Relaxed crystal structures

Pd2Cu (P-3m1), relaxed in r2SCAN:
{"group": "P-3m1", "cell": {"a": 2.721, "c": 6.508}, "sites": [["Cu", "1a", 0, 0, 0], ["Pd", "2d", "1/3", "2/3", 0.3205]]}

Pd3Cu (P-3m1), relaxed in r2SCAN:
{"group": "P-3m1", "cell": {"a": 5.455, "c": 6.601}, "sites": [["Pd", "1a", 0, 0, 0], ["Cu", "3e", 0.5, 0, 0], ["Pd", "2d", "1/3", "2/3", 0.6797], ["Pd", "6i", 0.168, 0.832, 0.326]]}

Pd4CuAg (P-3m1), relaxed in r2SCAN-L:
{"group": "P-3m1", "cell": {"a": 2.784, "c": 13.509}, "sites": [["Cu", "1a", 0, 0, 0], ["Ag", "1b", 0, 0, 0.5], ["Pd", "2d", "1/3", "2/3", 0.1531], ["Pd", "2d", "1/3", "2/3", 0.6753]]}

NiPd4Cu (P-3m1), relaxed in r2SCAN:
{"group": "P-3m1", "cell": {"a": 2.724, "c": 12.939}, "sites": [["Cu", "1a", 0, 0, 0], ["Ni", "1b", 0, 0, 0.5], ["Pd", "2d", "1/3", "2/3", 0.1614], ["Pd", "2d", "1/3", "2/3", 0.6577]]}
